Relaxed structures from a DFT study of an adlayer of CH3O on Al-terminated RuAl(100)

They can include metastable forms and reference structures, such as a clean host or a free molecule. Learned potentials proposed many of the starting structures, and made any amorphous part.

A slab (Al48C16H48O16Ru36), relaxed in rev-vdW-DF2 with the first 48 atoms held:
164
Lattice="10.7907 0 0 -4.1503 9.9606 0 0 0 27.5" pbc="T T F"
Al 0 0 6
Al 4.15 0.83 6
Al 8.3 1.66 6
Al 1.66 2.49 6
Al 5.81 3.32 6
Al -0.83 4.15 6
Al 3.32 4.98 6
Al 7.471 5.81 6
Al 0.83 6.64 6
Al 4.98 7.471 6
Al -1.66 8.3 6
Al 2.49 9.131 6
Ru 2.075 0.415 7.496
Ru 6.225 1.245 7.496
Ru -0.415 2.075 7.496
Ru 3.735 2.905 7.496
Ru 7.886 3.735 7.496
Ru 1.245 4.565 7.496
Ru 5.395 5.395 7.496
Ru -1.245 6.225 7.496
Ru 2.905 7.056 7.496
Ru 7.055 7.886 7.496
Ru 0.415 8.716 7.496
Ru 4.565 9.546 7.496
Al 0 0 8.993
Al 4.15 0.83 8.993
Al 8.3 1.66 8.993
Al 1.66 2.49 8.993
Al 5.81 3.32 8.993
Al -0.83 4.15 8.993
Al 3.32 4.98 8.993
Al 7.471 5.81 8.993
Al 0.83 6.64 8.993
Al 4.98 7.471 8.993
Al -1.66 8.3 8.993
Al 2.49 9.131 8.993
Ru 2.075 0.415 10.489
Ru 6.225 1.245 10.489
Ru -0.415 2.075 10.489
Ru 3.735 2.905 10.489
Ru 7.886 3.735 10.489
Ru 1.245 4.565 10.489
Ru 5.395 5.395 10.489
Ru -1.245 6.225 10.489
Ru 2.905 7.056 10.489
Ru 7.055 7.886 10.489
Ru 0.415 8.716 10.489
Ru 4.565 9.546 10.489
Al 3.32 4.969 11.923
Al 0.808 6.641 11.936
Al -4.128 9.933 11.869
Al 8.282 1.689 11.966
Al 1.687 2.503 11.953
Al 5.763 3.307 11.969
Al -0.832 4.112 11.999
Al 7.483 5.812 11.972
Al 4.945 7.447 11.96
Al -1.629 8.306 11.978
Al 2.498 9.164 11.99
Al 4.118 0.852 12.056
Ru -0.371 1.957 13.396
Ru 1.335 4.612 13.427
Ru 5.315 5.363 13.443
Ru 7.039 7.931 13.426
Ru 4.653 9.573 13.378
Ru 1.96 0.388 13.471
Ru 7.82 3.71 13.508
Ru -1.149 6.178 13.513
Ru 2.807 7.02 13.471
Ru 0.476 8.671 13.528
Ru 6.206 1.338 13.551
Ru 3.562 3.019 13.7
Al 7.463 5.85 14.638
Al 5.005 7.444 14.79
Al 2.617 9.247 14.813
Al 4.098 0.822 14.889
Al -0.8 4.006 14.879
Al -1.581 8.22 14.874
Al 8.301 1.712 15.021
Al 5.626 3.421 15.006
H -3.114 9.94 14.971
H -0.007 1.666 15.172
C 0.647 0.859 15.637
Al 2.313 3.116 15.864
O 0.82 4.295 15.939
O 7.867 0.246 16.146
H 0.814 6.378 16.138
H -0.054 0.26 16.244
O 9.262 2.86 16.265
O 1.602 1.473 16.453
O 4.855 7.305 16.539
H 2.755 7.354 16.524
O -1.872 8.456 16.712
O 3.927 0.601 16.763
C 0.722 5.489 16.778
H 3.477 5.773 16.818
O 5.583 3.813 16.927
H 7.605 4.335 16.949
H -2.237 6.431 17.043
C 3.618 6.852 17.023
H 1.306 9.155 16.988
H 5.935 0.928 17.098
H -0.267 5.508 17.265
C 5.167 0.199 17.365
H 7.167 7.535 17.39
H 7.214 2.682 17.526
C 6.897 3.729 17.528
C -2.533 7.412 17.457
C 4.033 9.938 17.535
C -1.056 2.743 17.623
H 1.488 5.47 17.56
H 5.084 9.641 17.629
Al 2.314 0.09 17.716
O 2.88 3.414 17.681
H -0.532 1.792 17.786
H -0.376 3.569 17.839
H 3.392 9.133 17.909
H 7.989 0.872 18.142
H 3.514 7.023 18.104
O 0.621 0.077 18.339
H 8.901 2.805 18.339
H 5.976 6.191 18.274
H 5.044 0.151 18.449
Al 4.501 3.694 18.385
H -2.201 7.458 18.507
H 1.348 2.262 18.585
H 6.888 4.084 18.569
H 0.73 7.449 18.729
C 1.993 3.111 18.829
H 1.408 4.006 19.076
O -0.992 9.67 19.185
O 5.07 2.405 19.349
C 5.656 6.112 19.318
O 4.526 5.197 19.404
H 5.753 9.442 19.623
C -3.952 9.658 19.623
H 2.623 2.852 19.695
H 5.336 7.101 19.663
O 1.797 6.035 19.814
C 1.027 7.215 19.769
H 6.473 5.756 19.968
H -3.438 8.752 19.998
H 1.573 8.091 20.166
H 0.369 0.496 20.373
H 0.097 7.107 20.356
H 6.708 3.029 20.504
C 5.791 2.405 20.562
C -0.953 9.959 20.551
Al 3.243 5.698 20.714
H 2.716 0.962 20.807
H 6.116 1.375 20.794
H 4.243 0.057 20.904
H -1.456 9.172 21.146
H 5.176 2.783 21.395
O 3.85 7.134 21.45
O 3.188 4.22 21.615
H 1.186 3.631 21.8
H 5.798 7.501 22.094
C 2.124 3.719 22.388
C 4.779 7.318 22.49
H 2.379 2.712 22.764
H 4.499 8.197 23.095
H 4.835 6.445 23.167
H 1.905 4.357 23.264

A slab (Al48C16H48O16Ru36), relaxed in rev-vdW-DF2 with the first 48 atoms held:
164
Lattice="10.7907 0 0 -4.1503 9.9606 0 0 0 27.5" pbc="T T F"
Al 0 0 6
Al 4.15 0.83 6
Al 8.3 1.66 6
Al 1.66 2.49 6
Al 5.81 3.32 6
Al -0.83 4.15 6
Al 3.32 4.98 6
Al 7.471 5.81 6
Al 0.83 6.64 6
Al 4.98 7.471 6
Al -1.66 8.3 6
Al 2.49 9.131 6
Ru 2.075 0.415 7.496
Ru 6.225 1.245 7.496
Ru -0.415 2.075 7.496
Ru 3.735 2.905 7.496
Ru 7.886 3.735 7.496
Ru 1.245 4.565 7.496
Ru 5.395 5.395 7.496
Ru -1.245 6.225 7.496
Ru 2.905 7.056 7.496
Ru 7.055 7.886 7.496
Ru 0.415 8.716 7.496
Ru 4.565 9.546 7.496
Al 0 0 8.993
Al 4.15 0.83 8.993
Al 8.3 1.66 8.993
Al 1.66 2.49 8.993
Al 5.81 3.32 8.993
Al -0.83 4.15 8.993
Al 3.32 4.98 8.993
Al 7.471 5.81 8.993
Al 0.83 6.64 8.993
Al 4.98 7.471 8.993
Al -1.66 8.3 8.993
Al 2.49 9.131 8.993
Ru 2.075 0.415 10.489
Ru 6.225 1.245 10.489
Ru -0.415 2.075 10.489
Ru 3.735 2.905 10.489
Ru 7.886 3.735 10.489
Ru 1.245 4.565 10.489
Ru 5.395 5.395 10.489
Ru -1.245 6.225 10.489
Ru 2.905 7.056 10.489
Ru 7.055 7.886 10.489
Ru 0.415 8.716 10.489
Ru 4.565 9.546 10.489
Al 1.639 2.566 11.921
Al -1.614 8.29 11.941
Al 6.593 9.936 11.932
Al 4.146 0.866 11.975
Al 8.361 1.613 11.977
Al 5.754 3.312 11.991
Al -0.784 4.106 12.006
Al 3.266 4.991 11.99
Al 7.466 5.792 11.956
Al 0.847 6.621 12.012
Al 4.94 7.489 12.019
Al 2.581 9.1 12.013
Ru 1.994 0.49 13.322
Ru 6.246 1.258 13.425
Ru 7.924 3.665 13.4
Ru 5.316 5.367 13.442
Ru 7.094 7.864 13.378
Ru 0.492 8.756 13.448
Ru -0.304 1.933 13.523
Ru 1.233 4.564 13.479
Ru -1.252 6.177 13.518
Ru 3.552 2.913 13.616
Ru 2.921 7.07 13.618
Ru 4.659 9.607 13.634
Al -1.523 8.411 14.679
Al 7.36 5.582 14.779
Al 4.173 0.822 14.954
Al 8.167 1.812 15.002
Al 5.735 3.192 14.973
Al 5.177 7.406 14.986
Al 2.396 9.287 14.976
Al 0.579 6.837 15.101
Al -1.036 4.309 15.16
Al 3.593 4.916 15.269
O 2.267 6.203 15.647
O 0.57 1.393 15.678
Al 2.086 2.524 15.698
O 0.764 3.892 15.671
O 5.637 9.183 15.756
O -2.835 8.057 15.899
O 2.785 0.038 16.126
O 6.595 4.407 16.064
O 4.939 2.002 16.202
Al -3.409 9.671 16.354
H 8.167 0.21 16.6
H -0.824 2.701 16.564
H -1.8 6.46 16.645
H 7.169 6.379 16.707
O 5.341 6.737 16.682
H 3.973 8.431 16.72
O 1.892 9.546 16.718
C -0.287 1.792 16.776
O 7.835 1.967 16.795
C -2.726 6.985 16.82
O -0.012 7.172 16.799
C 4.624 9.293 16.765
H 9.785 1.009 16.908
O -1.604 4.452 16.916
C 2.549 6.82 16.924
H 2.116 7.8 16.874
C 0.923 4.432 17.005
O 3.777 4.516 17.025
H 0.415 5.376 17.044
H 3.615 6.807 17.047
H 1.975 4.506 17.181
O 2.332 2.28 17.442
H 0.101 9.371 17.396
C 6.558 4.428 17.475
C -0.956 9.581 17.455
C 5.046 1.987 17.62
H 0.286 1.891 17.689
H 0.487 3.74 17.709
H 2.088 6.257 17.718
H -1.495 8.684 17.712
H 5.082 9.337 17.749
H 5.54 4.564 17.782
H -2.762 7.373 17.842
H 6.087 1.896 17.884
H 6.955 3.506 17.854
H 7.153 5.238 17.865
H 4.497 1.165 18.042
H 4.624 2.9 17.997
C 5.504 7.143 18.022
C 8.343 1.948 18.104
H 6.206 7.964 18.098
C 2.274 9.514 18.069
O -3.577 9.614 18.093
H 2.939 0.396 18.166
C 0.134 7.175 18.197
H 7.126 0.332 18.328
H 9.165 2.643 18.255
C -1.556 4.742 18.288
H 8.726 0.969 18.433
C 3.632 4.782 18.401
H 2.735 8.556 18.376
H -1.716 5.803 18.494
H 4.562 7.492 18.485
H 0.48 6.212 18.607
H 5.867 6.318 18.648
H 0.837 7.928 18.551
H 3.952 5.781 18.69
H -0.821 7.379 18.707
H 1.405 9.662 18.731
H 7.567 2.22 18.845
C 2.096 2.304 18.804
H -0.603 4.476 18.779
H 2.594 4.692 18.751
H 8.46 4.221 18.863
H 4.207 4.077 19.026
H 1.458 1.471 19.13
H 1.585 3.222 19.158
H 3.039 2.235 19.385
C -3.334 9.299 19.425
H 7.145 8.264 19.677
H -2.264 9.385 19.695
H 0.25 0.013 20.097

A slab (Al48C16H48O16Ru36), relaxed in rev-vdW-DF2 with the first 48 atoms held:
164
Lattice="10.7907 0 0 -4.1503 9.9606 0 0 0 27.5" pbc="T T F"
Al 0 0 6
Al 4.15 0.83 6
Al 8.3 1.66 6
Al 1.66 2.49 6
Al 5.81 3.32 6
Al -0.83 4.15 6
Al 3.32 4.98 6
Al 7.471 5.81 6
Al 0.83 6.64 6
Al 4.98 7.471 6
Al -1.66 8.3 6
Al 2.49 9.131 6
Ru 2.075 0.415 7.496
Ru 6.225 1.245 7.496
Ru -0.415 2.075 7.496
Ru 3.735 2.905 7.496
Ru 7.886 3.735 7.496
Ru 1.245 4.565 7.496
Ru 5.395 5.395 7.496
Ru -1.245 6.225 7.496
Ru 2.905 7.056 7.496
Ru 7.055 7.886 7.496
Ru 0.415 8.716 7.496
Ru 4.565 9.546 7.496
Al 0 0 8.993
Al 4.15 0.83 8.993
Al 8.3 1.66 8.993
Al 1.66 2.49 8.993
Al 5.81 3.32 8.993
Al -0.83 4.15 8.993
Al 3.32 4.98 8.993
Al 7.471 5.81 8.993
Al 0.83 6.64 8.993
Al 4.98 7.471 8.993
Al -1.66 8.3 8.993
Al 2.49 9.131 8.993
Ru 2.075 0.415 10.489
Ru 6.225 1.245 10.489
Ru -0.415 2.075 10.489
Ru 3.735 2.905 10.489
Ru 7.886 3.735 10.489
Ru 1.245 4.565 10.489
Ru 5.395 5.395 10.489
Ru -1.245 6.225 10.489
Ru 2.905 7.056 10.489
Ru 7.055 7.886 10.489
Ru 0.415 8.716 10.489
Ru 4.565 9.546 10.489
Al 0.048 0.058 11.944
Al 5.831 3.337 11.95
Al 3.304 4.917 11.928
Al 0.801 6.645 11.94
Al 4.949 7.426 11.946
Al 2.483 9.108 11.943
Al 4.115 0.805 12.018
Al 8.375 1.69 11.982
Al 1.679 2.553 11.966
Al -0.849 4.108 12.023
Al 7.46 5.794 11.98
Al -1.692 8.359 11.985
Ru 6.272 1.273 13.392
Ru 1.23 4.637 13.4
Ru 2.865 6.912 13.443
Ru 6.978 7.95 13.447
Ru 4.641 9.547 13.402
Ru 5.255 5.335 13.523
Ru -1.22 6.257 13.486
Ru 0.372 8.675 13.528
Ru 2.033 0.596 13.553
Ru -0.248 2.042 13.632
Ru 3.819 2.894 13.553
Ru 7.835 3.669 13.591
H 6.017 9.012 14.504
Al 7.421 5.827 14.632
Al 2.545 9.075 14.586
Al -1.796 8.343 14.811
Al 8.379 1.598 14.903
Al 4.912 7.437 14.851
Al 4.336 0.78 15.035
Al -0.852 4.215 15.038
Al 5.652 3.407 15.219
Al 2.556 3.275 15.617
O 1.18 4.567 15.623
C 0.209 1.587 15.66
H 2.292 6.332 15.694
H -0.06 0.533 15.812
H 0.546 6.514 15.929
O 1.685 1.64 16.042
O 5.716 1.73 16.05
C 1.403 5.871 16.181
O 8.468 0.801 16.453
H -0.268 2.168 16.462
O 4.84 7.707 16.617
O -2.426 8.712 16.567
H 6.364 5.928 16.703
O -1.339 4.233 16.756
O 3.829 0.196 16.856
H 7.476 4.544 17.045
H 1.279 8.824 16.992
O 5.425 4.133 17.091
H -2.494 6.716 17.064
H 3.861 5.94 17.162
Al 2.096 0.384 17.262
C 6.521 5.023 17.316
H 1.556 5.809 17.267
C 6.139 1.498 17.403
H 6.551 0.493 17.493
O 2.954 3.602 17.462
C 4.18 6.929 17.532
C -2.801 7.68 17.492
H -0.276 8.147 17.481
C 0.339 9.059 17.515
H 0.879 3.286 17.583
H 6.904 7.714 17.647
H 9.882 0.011 17.741
C 9.012 0.69 17.729
H 6.921 2.211 17.676
H 3.232 7.456 17.873
C -1.081 4.752 18.03
H -0.324 5.556 18.03
H 5.27 1.578 18.065
H 9.329 1.672 18.133
C 1.725 3.52 18.232
H 8.273 0.271 18.444
H 6.555 5.33 18.371
H 4.875 6.731 18.396
H -1.998 5.176 18.478
H -2.286 7.818 18.455
H 0.558 9.327 18.555
Al 4.48 3.639 18.684
H -0.743 3.964 18.731
H 1.53 4.482 18.719
O 1.459 0.25 18.821
H 1.833 2.747 18.995
H 7.718 3.265 19.212
O 3.848 2.128 19.398
O 3.552 5.055 19.726
O 1.789 7.388 19.726
H 0.015 1.347 19.83
O 5.832 3.95 19.822
Al 3.398 6.833 19.802
C 0.935 0.761 20.009
H 5.376 0.885 20.118
C 7.077 3.385 20.106
H -0.196 7.763 20.141
H 6.567 7.772 20.279
C 4.425 1.369 20.426
H 1.663 1.41 20.528
H 6.996 2.384 20.576
H 0.362 6.133 20.602
C 0.657 7.198 20.552
H 3.732 0.559 20.723
O 4.541 7.655 20.748
H -3.476 9.893 20.689
H 7.636 4.033 20.813
H 6.038 6.184 20.918
H 2.497 3.769 21.001
C 5.89 7.276 20.997
C 3.241 4.574 21.066
H 4.654 1.97 21.327
H 4.164 4.207 21.533
H 0.837 7.56 21.58
H 2.824 5.394 21.68
H 6.172 7.603 22.011

A slab (Al48C16H48O16Ru36), relaxed in rev-vdW-DF2 with the first 48 atoms held:
164
Lattice="10.7907 0 0 -4.1503 9.9606 0 0 0 27.5" pbc="T T F"
Al 0 0 6
Al 4.15 0.83 6
Al 8.3 1.66 6
Al 1.66 2.49 6
Al 5.81 3.32 6
Al -0.83 4.15 6
Al 3.32 4.98 6
Al 7.471 5.81 6
Al 0.83 6.64 6
Al 4.98 7.471 6
Al -1.66 8.3 6
Al 2.49 9.131 6
Ru 2.075 0.415 7.496
Ru 6.225 1.245 7.496
Ru -0.415 2.075 7.496
Ru 3.735 2.905 7.496
Ru 7.886 3.735 7.496
Ru 1.245 4.565 7.496
Ru 5.395 5.395 7.496
Ru -1.245 6.225 7.496
Ru 2.905 7.056 7.496
Ru 7.055 7.886 7.496
Ru 0.415 8.716 7.496
Ru 4.565 9.546 7.496
Al 0 0 8.993
Al 4.15 0.83 8.993
Al 8.3 1.66 8.993
Al 1.66 2.49 8.993
Al 5.81 3.32 8.993
Al -0.83 4.15 8.993
Al 3.32 4.98 8.993
Al 7.471 5.81 8.993
Al 0.83 6.64 8.993
Al 4.98 7.471 8.993
Al -1.66 8.3 8.993
Al 2.49 9.131 8.993
Ru 2.075 0.415 10.489
Ru 6.225 1.245 10.489
Ru -0.415 2.075 10.489
Ru 3.735 2.905 10.489
Ru 7.886 3.735 10.489
Ru 1.245 4.565 10.489
Ru 5.395 5.395 10.489
Ru -1.245 6.225 10.489
Ru 2.905 7.056 10.489
Ru 7.055 7.886 10.489
Ru 0.415 8.716 10.489
Ru 4.565 9.546 10.489
Al 4.132 0.827 11.971
Al 8.305 1.665 12.005
Al 1.665 2.472 11.971
Al 5.793 3.317 11.971
Al -0.825 4.156 12.005
Al 3.325 4.962 11.971
Al 7.452 5.807 11.971
Al 0.834 6.646 12.005
Al 4.985 7.452 11.971
Al -1.678 8.297 11.971
Al 2.495 9.136 12.005
Al 6.645 9.942 11.97
Ru 2.059 0.391 13.425
Ru 3.72 2.881 13.425
Ru 5.379 5.372 13.425
Ru 7.04 7.861 13.425
Ru 6.189 1.28 13.493
Ru -0.368 2.054 13.493
Ru 7.85 3.771 13.492
Ru 1.293 4.545 13.493
Ru -1.281 6.261 13.493
Ru 2.953 7.035 13.493
Ru 0.379 8.751 13.493
Ru 4.614 9.526 13.493
Al 8.249 1.584 15.003
Al -0.879 4.074 15.002
Al 0.779 6.564 15.002
Al 2.441 9.054 15.002
Al 10.579 0.186 15.171
Al 4.405 0.705 15.17
Al 1.45 2.676 15.169
Al 6.063 3.196 15.167
Al 3.109 5.167 15.171
Al 7.725 5.685 15.169
Al 4.771 7.656 15.169
Al -1.407 8.176 15.168
O 3.199 2.096 15.541
O 4.857 4.588 15.541
O 6.519 7.077 15.542
O -2.613 9.568 15.541
O 7.409 0.317 16.113
O 9.07 2.807 16.113
O -0.062 5.298 16.114
O 1.598 7.788 16.113
C 1.904 0.154 16.833
C 3.564 2.644 16.832
C 5.225 5.135 16.832
C 6.884 7.625 16.833
H 2.979 0.143 16.907
O 4.758 0.326 16.918
O 10.096 0.364 16.919
H 1.481 1.142 16.91
H 4.639 2.633 16.908
O 6.419 2.815 16.914
O 0.965 2.854 16.917
H 3.141 3.632 16.909
H 6.299 5.123 16.907
O 2.625 5.345 16.919
O 8.079 5.306 16.917
H 4.801 6.123 16.91
H -2.831 7.613 16.909
O -1.052 7.796 16.916
O 4.285 7.834 16.917
H 6.461 8.613 16.909
C 7.323 0.189 17.523
C 8.983 2.679 17.523
C -0.147 5.169 17.523
C 1.512 7.66 17.523
H 3.142 2.01 17.587
H 4.801 4.5 17.586
H 6.461 6.99 17.587
H -2.669 9.48 17.586
H 8.406 1.815 17.776
H -0.723 4.305 17.776
H 0.935 6.796 17.776
H 2.596 9.286 17.776
H 8.313 0.071 17.921
H 6.832 1.058 17.919
H -0.817 2.56 17.92
H 8.494 3.548 17.919
H 0.843 5.051 17.92
H -0.638 6.038 17.919
H 2.502 7.541 17.92
H 1.022 8.529 17.918
C 10.43 0.405 18.28
C 4.667 0.65 18.279
C 1.299 2.896 18.278
C 6.328 3.139 18.275
C 2.959 5.386 18.279
C 7.987 5.629 18.278
C 4.619 7.876 18.277
C -1.143 8.12 18.276
H 0.342 1.181 18.525
H 5.111 1.597 18.525
H 2.003 3.67 18.522
H 6.774 4.086 18.52
H 3.662 6.161 18.524
H -2.359 6.577 18.524
H 5.322 8.65 18.522
H -0.697 9.066 18.522
H 5.288 3.217 18.65
H 3.627 0.726 18.653
H 1.77 1.965 18.653
H 3.431 4.456 18.654
H 6.947 5.706 18.652
H 5.09 6.945 18.652
H -2.183 8.197 18.651
H 6.751 9.436 18.655
H 9.548 0.583 18.922
H 6.831 2.393 18.917
H 0.417 3.074 18.92
H 8.491 4.884 18.92
H 2.077 5.563 18.922
H -0.64 7.374 18.918
H 3.737 8.053 18.919
H 1.021 9.864 18.92

A slab (Al48C16H48O16Ru36), relaxed in rev-vdW-DF2 with the first 48 atoms held:
164
Lattice="10.7907 0 0 -4.1503 9.9606 0 0 0 27.5" pbc="T T F"
Al 0 0 6
Al 4.15 0.83 6
Al 8.3 1.66 6
Al 1.66 2.49 6
Al 5.81 3.32 6
Al -0.83 4.15 6
Al 3.32 4.98 6
Al 7.471 5.81 6
Al 0.83 6.64 6
Al 4.98 7.471 6
Al -1.66 8.3 6
Al 2.49 9.131 6
Ru 2.075 0.415 7.496
Ru 6.225 1.245 7.496
Ru -0.415 2.075 7.496
Ru 3.735 2.905 7.496
Ru 7.886 3.735 7.496
Ru 1.245 4.565 7.496
Ru 5.395 5.395 7.496
Ru -1.245 6.225 7.496
Ru 2.905 7.056 7.496
Ru 7.055 7.886 7.496
Ru 0.415 8.716 7.496
Ru 4.565 9.546 7.496
Al 0 0 8.993
Al 4.15 0.83 8.993
Al 8.3 1.66 8.993
Al 1.66 2.49 8.993
Al 5.81 3.32 8.993
Al -0.83 4.15 8.993
Al 3.32 4.98 8.993
Al 7.471 5.81 8.993
Al 0.83 6.64 8.993
Al 4.98 7.471 8.993
Al -1.66 8.3 8.993
Al 2.49 9.131 8.993
Ru 2.075 0.415 10.489
Ru 6.225 1.245 10.489
Ru -0.415 2.075 10.489
Ru 3.735 2.905 10.489
Ru 7.886 3.735 10.489
Ru 1.245 4.565 10.489
Ru 5.395 5.395 10.489
Ru -1.245 6.225 10.489
Ru 2.905 7.056 10.489
Ru 7.055 7.886 10.489
Ru 0.415 8.716 10.489
Ru 4.565 9.546 10.489
Al 1.584 2.4 11.915
Al 3.336 4.998 11.883
Al 7.47 5.783 11.949
Al 5.021 7.546 11.933
Al -1.67 8.342 11.936
Al 10.772 0.001 12.047
Al 4.167 0.842 11.985
Al 8.329 1.625 12.013
Al 5.73 3.344 11.978
Al -0.814 4.135 12.012
Al 0.917 6.613 11.974
Al 2.474 9.134 11.998
Ru 3.475 2.975 13.446
Ru 7.804 3.696 13.433
Ru -1.167 6.302 13.402
Ru 2.103 0.376 13.531
Ru 1.386 4.403 13.488
Ru 5.33 5.557 13.499
Ru 3.077 6.983 13.492
Ru 7.123 7.795 13.457
Ru 0.351 8.66 13.528
Ru 6.188 1.31 13.552
Ru -0.406 2.11 13.614
Ru 4.558 9.527 13.56
H -2.421 8.768 14.259
Al 2.462 9.1 14.705
Al 5.581 3.428 14.765
Al 7.539 5.768 14.815
Al 0.998 6.533 14.82
Al 4.119 0.884 14.926
Al -0.987 4.265 14.863
Al 8.234 1.69 15.045
H 0.14 0.065 15.21
H 0.841 1.809 15.155
C 1.037 0.669 15.34
Al 5.424 7.838 15.342
Al 3.553 5.449 15.592
H -1.096 8.679 16.146
O 8.618 5.155 16.196
O 4.646 4.062 16.275
O 1.875 5.888 16.352
O 1.556 0.466 16.604
O 4.445 6.791 16.566
O 8.009 2.153 16.739
H 0.031 4.228 16.711
O 4.025 1.106 16.765
H -0.823 7.047 16.765
H 6.034 0.566 16.91
H -0.236 2.47 16.939
O 1.749 3.13 16.874
O 6.27 8.66 16.868
C -0.7 8.115 16.998
H 4.318 9.429 17.04
H 9.78 0.658 17.114
H 0.366 8.343 17.133
C 0.423 3.312 17.224
H 6.341 3.469 17.286
C 5.526 4.187 17.425
C 5.338 9.606 17.417
H 5.957 5.193 17.462
C 5.197 0.847 17.571
C 8.534 5.301 17.629
Al 2.523 1.784 17.719
C 1.585 5.95 17.773
H 0.513 5.819 17.937
H 7.915 6.171 17.893
C 4.42 6.908 18.014
H 5.472 1.755 18.11
C 8.075 1.958 18.125
H 8.103 4.403 18.077
H -1.27 5.458 18.07
Al -3.105 9.207 18.054
H 1.856 6.926 18.186
O -1.428 8.453 18.189
H 5.002 0.036 18.288
H 0.267 3.519 18.304
H 4.951 3.957 18.331
H 2.115 5.132 18.279
H 3.744 7.722 18.312
H 7.729 0.956 18.434
H 5.431 7.112 18.384
H 9.096 2.108 18.52
H 4.049 5.978 18.456
H 5.311 9.526 18.516
H 7.425 2.676 18.658
O 1.315 0.885 18.863
O 3.392 2.641 18.99
O 7.118 8.201 19.377
O 0.971 8.37 19.601
Al -0.728 7.994 19.875
O -0.965 6.285 20.101
H 2.478 9.694 20.134
C 0.925 1.307 20.18
C 3.959 2.285 20.226
H 5.061 2.434 20.218
H -0.167 1.199 20.284
H 1.193 2.365 20.305
H 5.316 8.614 20.37
H 3.772 1.234 20.513
C 6.332 8.19 20.532
H -0.307 4.386 20.573
C 1.865 8.874 20.563
H 0.945 5.654 20.709
H 1.439 0.698 20.934
C -0.134 5.441 20.86
H 6.193 7.149 20.881
H 2.565 8.089 20.912
H 3.558 2.926 21.035
O -1.297 9.01 21.164
H 6.797 8.757 21.355
H 1.347 9.287 21.449
H -0.341 5.522 21.945
H -2.023 7.593 22.53
C -1.533 8.584 22.486
H -2.194 9.306 23.002
H -0.595 8.523 23.072
